Relaxed structures from a DFT study of COOH adsorbed on Si-terminated PtSi(011) (axes b < a < c)

They can include metastable forms and reference structures, such as a clean host or a free molecule. Learned potentials proposed many of the starting structures, and made any amorphous part.

A slab (CHO2Pt48Si48), relaxed in rev-vdW-DF2 with the first 48 atoms held:
100
Lattice="13.2958 0 0 -5.9615 11.8844 0 0 0 25" pbc="T T F"
Si 6.135 1.099 6
Si 12.101 1.52 6
Si 1.321 4.07 6
Si 7.286 4.491 6
Si -3.494 7.041 6
Si 2.472 7.462 6
Si 4.988 10.012 6
Si -2.342 10.433 6
Pt 3.877 0.831 6.859
Pt 8.06 2.352 6.859
Pt -0.938 3.802 6.859
Pt 3.245 5.323 6.859
Pt 7.544 6.773 6.859
Pt -1.569 8.294 6.859
Pt 2.729 9.744 6.859
Pt 6.912 11.265 6.859
Pt 10.164 0.376 7.21
Pt 1.167 1.826 7.21
Pt 5.35 3.347 7.21
Pt 9.648 4.797 7.21
Pt 0.535 6.318 7.21
Pt 4.834 7.768 7.21
Pt -4.279 9.289 7.21
Pt 0.019 10.739 7.21
Si 7.906 0.108 8.069
Si 10.422 2.658 8.069
Si 3.091 3.079 8.069
Si 5.607 5.629 8.069
Si -1.723 6.051 8.069
Si 0.793 8.601 8.069
Si 6.758 9.022 8.069
Si -4.021 11.572 8.069
Si 4.608 0.151 9.099
Si 7.124 2.701 9.099
Si -0.206 3.122 9.099
Si 2.31 5.672 9.099
Si 8.275 6.093 9.099
Si -2.505 8.643 9.099
Si 3.461 9.065 9.099
Si 5.977 11.615 9.099
Pt 0.567 0.984 9.958
Pt 4.866 2.433 9.958
Pt 9.049 3.955 9.958
Pt 0.051 5.405 9.958
Pt 4.234 6.926 9.958
Pt 8.533 8.376 9.958
Pt -0.58 9.897 9.958
Pt 3.719 11.347 9.958
Pt 6.942 0.479 10.268
Pt 11.177 1.97 10.267
Pt 2.141 3.443 10.268
Pt 6.362 4.939 10.264
Pt -2.675 6.415 10.265
Pt 1.544 7.909 10.264
Pt 5.809 9.383 10.261
Pt -3.265 10.882 10.265
Si 2.848 1.298 11.12
Si 8.936 1.653 11.112
Si -1.967 4.274 11.124
Si 4.133 4.607 11.119
Si 6.514 7.241 11.12
Si -0.687 7.582 11.126
Si 1.692 10.214 11.087
Si 7.799 10.551 11.122
Si -0.43 1.222 12.285
Si 5.553 1.631 12.284
Si 8.059 4.203 12.287
Si 0.724 4.607 12.292
Si 3.247 7.149 12.28
Si 9.21 7.588 12.292
Si -1.569 10.128 12.294
Si 4.405 10.545 12.287
Pt 10.526 0.972 13.036
Pt 1.557 2.42 13.045
Pt 5.733 3.941 13.042
Pt 0.919 6.913 13.037
Pt -3.897 9.898 13.048
Pt 10.037 5.405 13.053
Pt 5.216 8.366 13.054
Pt 0.41 11.326 13.09
Pt 3.6 0.424 13.195
Pt 7.848 1.921 13.216
Pt -1.235 3.387 13.198
Pt 3.032 4.861 13.202
Pt 7.248 6.367 13.198
Pt -1.782 7.84 13.213
Pt 2.43 9.331 13.156
Pt 6.698 10.814 13.207
Si 2.665 11.636 14.082
Si 1.312 0.172 14.156
Si 3.83 2.711 14.167
Si 9.783 3.144 14.155
Si -0.989 5.682 14.174
Si 4.971 6.101 14.163
Si 7.49 8.656 14.166
Si 0.167 9.079 14.154
C 2.839 11.329 15.99
O 9.88 0.051 16.543
O 2.044 10.669 16.626
H 3.904 11.732 17.505

A slab (CHO2Pt48Si48), relaxed in rev-vdW-DF2 with the first 48 atoms held:
100
Lattice="13.2958 0 0 -5.9615 11.8844 0 0 0 25" pbc="T T F"
Si 6.135 1.099 6
Si 12.101 1.52 6
Si 1.321 4.07 6
Si 7.286 4.491 6
Si -3.494 7.041 6
Si 2.472 7.462 6
Si 4.988 10.012 6
Si -2.342 10.433 6
Pt 3.877 0.831 6.859
Pt 8.06 2.352 6.859
Pt -0.938 3.802 6.859
Pt 3.245 5.323 6.859
Pt 7.544 6.773 6.859
Pt -1.569 8.294 6.859
Pt 2.729 9.744 6.859
Pt 6.912 11.265 6.859
Pt 10.164 0.376 7.21
Pt 1.167 1.826 7.21
Pt 5.35 3.347 7.21
Pt 9.648 4.797 7.21
Pt 0.535 6.318 7.21
Pt 4.834 7.768 7.21
Pt -4.279 9.289 7.21
Pt 0.019 10.739 7.21
Si 7.906 0.108 8.069
Si 10.422 2.658 8.069
Si 3.091 3.079 8.069
Si 5.607 5.629 8.069
Si -1.723 6.051 8.069
Si 0.793 8.601 8.069
Si 6.758 9.022 8.069
Si -4.021 11.572 8.069
Si 4.608 0.151 9.099
Si 7.124 2.701 9.099
Si -0.206 3.122 9.099
Si 2.31 5.672 9.099
Si 8.275 6.093 9.099
Si -2.505 8.643 9.099
Si 3.461 9.065 9.099
Si 5.977 11.615 9.099
Pt 0.567 0.984 9.958
Pt 4.866 2.433 9.958
Pt 9.049 3.955 9.958
Pt 0.051 5.405 9.958
Pt 4.234 6.926 9.958
Pt 8.533 8.376 9.958
Pt -0.58 9.897 9.958
Pt 3.719 11.347 9.958
Pt 6.955 0.471 10.268
Pt 11.176 1.968 10.264
Pt 2.139 3.443 10.265
Pt 6.361 4.938 10.264
Pt -2.673 6.412 10.261
Pt 1.55 7.911 10.265
Pt 5.795 9.389 10.271
Pt -3.265 10.885 10.267
Si 2.847 1.304 11.125
Si 8.947 1.637 11.119
Si -1.968 4.27 11.12
Si 4.129 4.611 11.122
Si 6.504 7.242 11.098
Si -0.681 7.58 11.122
Si 1.701 10.211 11.122
Si 7.787 10.569 11.103
Si -0.424 1.234 12.287
Si 5.54 1.636 12.291
Si 8.059 4.184 12.281
Si 0.726 4.616 12.292
Si 3.25 7.159 12.296
Si 9.22 7.573 12.287
Si -1.571 10.135 12.283
Si 4.405 10.543 12.284
Pt 10.547 0.971 13.04
Pt 5.733 3.945 13.036
Pt 0.92 6.926 13.046
Pt -3.91 9.889 13.018
Pt 0.412 11.333 13.047
Pt 1.553 2.431 13.056
Pt 10.029 5.395 13.054
Pt 5.223 8.355 13.109
Pt 3.582 0.417 13.199
Pt 7.845 1.893 13.202
Pt -1.235 3.398 13.198
Pt 3.03 4.865 13.206
Pt 7.244 6.369 13.171
Pt -1.783 7.841 13.207
Pt 2.455 9.339 13.199
Pt 6.699 10.833 13.206
Si 7.493 8.68 14.08
Si 1.303 0.157 14.15
Si 3.826 2.712 14.174
Si 9.784 3.131 14.163
Si -0.99 5.686 14.167
Si 4.968 6.097 14.157
Si 0.166 9.083 14.157
Si 2.684 11.627 14.167
C 7.873 8.615 15.982
O 7.776 7.367 16.51
O 8.156 9.595 16.637
H 7.973 7.442 17.472

A slab (CHO2Pt48Si48), relaxed in rev-vdW-DF2 with the first 48 atoms held:
100
Lattice="13.2958 0 0 -5.9615 11.8844 0 0 0 25" pbc="T T F"
Si 6.135 1.099 6
Si 12.101 1.52 6
Si 1.321 4.07 6
Si 7.286 4.491 6
Si -3.494 7.041 6
Si 2.472 7.462 6
Si 4.988 10.012 6
Si -2.342 10.433 6
Pt 3.877 0.831 6.859
Pt 8.06 2.352 6.859
Pt -0.938 3.802 6.859
Pt 3.245 5.323 6.859
Pt 7.544 6.773 6.859
Pt -1.569 8.294 6.859
Pt 2.729 9.744 6.859
Pt 6.912 11.265 6.859
Pt 10.164 0.376 7.21
Pt 1.167 1.826 7.21
Pt 5.35 3.347 7.21
Pt 9.648 4.797 7.21
Pt 0.535 6.318 7.21
Pt 4.834 7.768 7.21
Pt -4.279 9.289 7.21
Pt 0.019 10.739 7.21
Si 7.906 0.108 8.069
Si 10.422 2.658 8.069
Si 3.091 3.079 8.069
Si 5.607 5.629 8.069
Si -1.723 6.051 8.069
Si 0.793 8.601 8.069
Si 6.758 9.022 8.069
Si -4.021 11.572 8.069
Si 4.608 0.151 9.099
Si 7.124 2.701 9.099
Si -0.206 3.122 9.099
Si 2.31 5.672 9.099
Si 8.275 6.093 9.099
Si -2.505 8.643 9.099
Si 3.461 9.065 9.099
Si 5.977 11.615 9.099
Pt 0.567 0.984 9.958
Pt 4.866 2.433 9.958
Pt 9.049 3.955 9.958
Pt 0.051 5.405 9.958
Pt 4.234 6.926 9.958
Pt 8.533 8.376 9.958
Pt -0.58 9.897 9.958
Pt 3.719 11.347 9.958
Pt 5.797 9.416 10.237
Pt 6.952 0.478 10.266
Pt 11.174 1.966 10.268
Pt 2.142 3.444 10.27
Pt 6.346 4.924 10.266
Pt -2.67 6.408 10.26
Pt 1.54 7.904 10.261
Pt -3.275 10.868 10.295
Si 6.541 7.244 10.993
Si 2.845 1.297 11.13
Si 8.946 1.631 11.128
Si -1.955 4.265 11.116
Si -0.69 7.582 11.131
Si 1.682 10.216 11.116
Si 7.794 10.561 11.142
Si 4.117 4.604 11.168
Si -0.418 1.222 12.293
Si 5.506 1.656 12.303
Si 8.056 4.139 12.259
Si 0.75 4.627 12.305
Si 3.172 7.167 12.283
Si 9.233 7.57 12.269
Si -1.639 10.139 12.314
Si 4.361 10.588 12.273
Pt 5.178 8.375 12.854
Pt 10.038 5.374 13.023
Pt 7.27 6.326 13.039
Pt 0.362 11.352 13.036
Pt 10.546 0.982 13.057
Pt 1.557 2.458 13.057
Pt 5.707 3.938 13.114
Pt 0.888 6.925 13.079
Pt 3.537 0.412 13.225
Pt 7.829 1.892 13.21
Pt -1.22 3.39 13.198
Pt -1.795 7.844 13.222
Pt 2.397 9.354 13.196
Pt -3.96 9.815 13.204
Pt 6.695 10.821 13.234
Pt 3.067 4.937 13.323
Si 5.086 6.23 14.102
Si 7.289 8.557 14.058
Si 1.272 0.192 14.201
Si 3.807 2.714 14.181
Si 9.785 3.131 14.161
Si -1.011 5.672 14.171
Si 0.124 9.116 14.176
Si 2.655 11.629 14.17
C 5.716 7.093 15.743
O 6.675 7.964 15.757
O 5.177 6.811 16.914
H 5.626 7.334 17.618

A slab (CHO2Pt48Si48), relaxed in rev-vdW-DF2 with the first 48 atoms held:
100
Lattice="13.2958 0 0 -5.9615 11.8844 0 0 0 25" pbc="T T F"
Si 6.135 1.099 6
Si 12.101 1.52 6
Si 1.321 4.07 6
Si 7.286 4.491 6
Si -3.494 7.041 6
Si 2.472 7.462 6
Si 4.988 10.012 6
Si -2.342 10.433 6
Pt 3.877 0.831 6.859
Pt 8.06 2.352 6.859
Pt -0.938 3.802 6.859
Pt 3.245 5.323 6.859
Pt 7.544 6.773 6.859
Pt -1.569 8.294 6.859
Pt 2.729 9.744 6.859
Pt 6.912 11.265 6.859
Pt 10.164 0.376 7.21
Pt 1.167 1.826 7.21
Pt 5.35 3.347 7.21
Pt 9.648 4.797 7.21
Pt 0.535 6.318 7.21
Pt 4.834 7.768 7.21
Pt -4.279 9.289 7.21
Pt 0.019 10.739 7.21
Si 7.906 0.108 8.069
Si 10.422 2.658 8.069
Si 3.091 3.079 8.069
Si 5.607 5.629 8.069
Si -1.723 6.051 8.069
Si 0.793 8.601 8.069
Si 6.758 9.022 8.069
Si -4.021 11.572 8.069
Si 4.608 0.151 9.099
Si 7.124 2.701 9.099
Si -0.206 3.122 9.099
Si 2.31 5.672 9.099
Si 8.275 6.093 9.099
Si -2.505 8.643 9.099
Si 3.461 9.065 9.099
Si 5.977 11.615 9.099
Pt 0.567 0.984 9.958
Pt 4.866 2.433 9.958
Pt 9.049 3.955 9.958
Pt 0.051 5.405 9.958
Pt 4.234 6.926 9.958
Pt 8.533 8.376 9.958
Pt -0.58 9.897 9.958
Pt 3.719 11.347 9.958
Pt 6.954 0.473 10.265
Pt 11.173 1.967 10.264
Pt 2.142 3.44 10.261
Pt 6.363 4.939 10.265
Pt -2.687 6.421 10.268
Pt 1.548 7.913 10.267
Pt 5.808 9.385 10.268
Pt -3.267 10.881 10.265
Si 2.847 1.299 11.12
Si 8.942 1.639 11.126
Si -1.975 4.272 11.087
Si 4.132 4.609 11.123
Si 6.515 7.24 11.12
Si -0.693 7.595 11.112
Si 1.7 10.216 11.124
Si 7.8 10.549 11.119
Si -0.42 1.206 12.28
Si 5.543 1.646 12.292
Si 8.06 4.185 12.294
Si 0.738 4.603 12.287
Si 3.237 7.164 12.285
Si 9.22 7.573 12.284
Si -1.57 10.145 12.287
Si 4.391 10.549 12.291
Pt 10.547 0.97 13.038
Pt 5.732 3.955 13.048
Pt 0.898 6.914 13.036
Pt 5.224 8.361 13.045
Pt -3.896 9.882 13.042
Pt 1.549 2.424 13.054
Pt 10.039 5.383 13.09
Pt 0.408 11.347 13.053
Pt 3.58 0.424 13.198
Pt 7.847 1.898 13.213
Pt -1.237 3.388 13.155
Pt 3.03 4.871 13.207
Pt 7.267 6.366 13.195
Pt -1.781 7.863 13.216
Pt 2.432 9.329 13.198
Pt 6.699 10.803 13.202
Si -1.002 5.693 14.081
Si 1.304 0.159 14.163
Si 3.823 2.713 14.166
Si 9.796 3.136 14.154
Si 4.979 6.114 14.156
Si 7.497 8.653 14.167
Si 0.155 9.086 14.156
Si 2.678 11.624 14.174
C -0.827 5.381 15.988
O 0.257 5.979 16.542
O -1.626 4.725 16.624
H 0.242 5.772 17.503

A slab (CHO2Pt48Si48), relaxed in rev-vdW-DF2 with the first 48 atoms held:
100
Lattice="13.2958 0 0 -5.9615 11.8844 0 0 0 25" pbc="T T F"
Si 6.135 1.099 6
Si 12.101 1.52 6
Si 1.321 4.07 6
Si 7.286 4.491 6
Si -3.494 7.041 6
Si 2.472 7.462 6
Si 4.988 10.012 6
Si -2.342 10.433 6
Pt 3.877 0.831 6.859
Pt 8.06 2.352 6.859
Pt -0.938 3.802 6.859
Pt 3.245 5.323 6.859
Pt 7.544 6.773 6.859
Pt -1.569 8.294 6.859
Pt 2.729 9.744 6.859
Pt 6.912 11.265 6.859
Pt 10.164 0.376 7.21
Pt 1.167 1.826 7.21
Pt 5.35 3.347 7.21
Pt 9.648 4.797 7.21
Pt 0.535 6.318 7.21
Pt 4.834 7.768 7.21
Pt -4.279 9.289 7.21
Pt 0.019 10.739 7.21
Si 7.906 0.108 8.069
Si 10.422 2.658 8.069
Si 3.091 3.079 8.069
Si 5.607 5.629 8.069
Si -1.723 6.051 8.069
Si 0.793 8.601 8.069
Si 6.758 9.022 8.069
Si -4.021 11.572 8.069
Si 4.608 0.151 9.099
Si 7.124 2.701 9.099
Si -0.206 3.122 9.099
Si 2.31 5.672 9.099
Si 8.275 6.093 9.099
Si -2.505 8.643 9.099
Si 3.461 9.065 9.099
Si 5.977 11.615 9.099
Pt 0.567 0.984 9.958
Pt 4.866 2.433 9.958
Pt 9.049 3.955 9.958
Pt 0.051 5.405 9.958
Pt 4.234 6.926 9.958
Pt 8.533 8.376 9.958
Pt -0.58 9.897 9.958
Pt 3.719 11.347 9.958
Pt 6.942 0.476 10.27
Pt 11.178 1.972 10.267
Pt 2.141 3.443 10.268
Pt 6.362 4.939 10.264
Pt -2.676 6.415 10.265
Pt 1.546 7.909 10.264
Pt 5.808 9.383 10.261
Pt -3.265 10.882 10.265
Si 2.848 1.298 11.122
Si 8.934 1.656 11.102
Si -1.967 4.275 11.125
Si 4.132 4.608 11.119
Si 6.513 7.241 11.12
Si -0.686 7.582 11.122
Si 1.689 10.213 11.098
Si 7.8 10.551 11.122
Si -0.423 1.221 12.283
Si 5.553 1.629 12.285
Si 8.057 4.205 12.287
Si 0.725 4.607 12.291
Si 3.244 7.155 12.281
Si 9.208 7.587 12.291
Si -1.564 10.13 12.296
Si 4.405 10.544 12.286
Pt 10.533 0.975 13.018
Pt 1.56 2.42 13.047
Pt 5.732 3.942 13.04
Pt 0.919 6.916 13.035
Pt -3.894 9.898 13.046
Pt 10.035 5.402 13.056
Pt 5.215 8.366 13.055
Pt 0.409 11.326 13.109
Pt 3.602 0.425 13.199
Pt 7.846 1.92 13.206
Pt -1.232 3.388 13.199
Pt 3.031 4.864 13.202
Pt 7.246 6.369 13.198
Pt -1.785 7.836 13.206
Pt 2.429 9.34 13.171
Pt 6.699 10.812 13.207
Si 2.679 11.651 14.08
Si 1.313 0.17 14.157
Si 3.832 2.714 14.167
Si 9.785 3.128 14.15
Si -0.989 5.683 14.174
Si 4.969 6.102 14.163
Si 7.491 8.657 14.167
Si 0.154 9.068 14.157
C 3.063 11.585 15.981
O 2.978 10.336 16.507
O 9.301 0.682 16.636
H 3.178 10.41 17.467
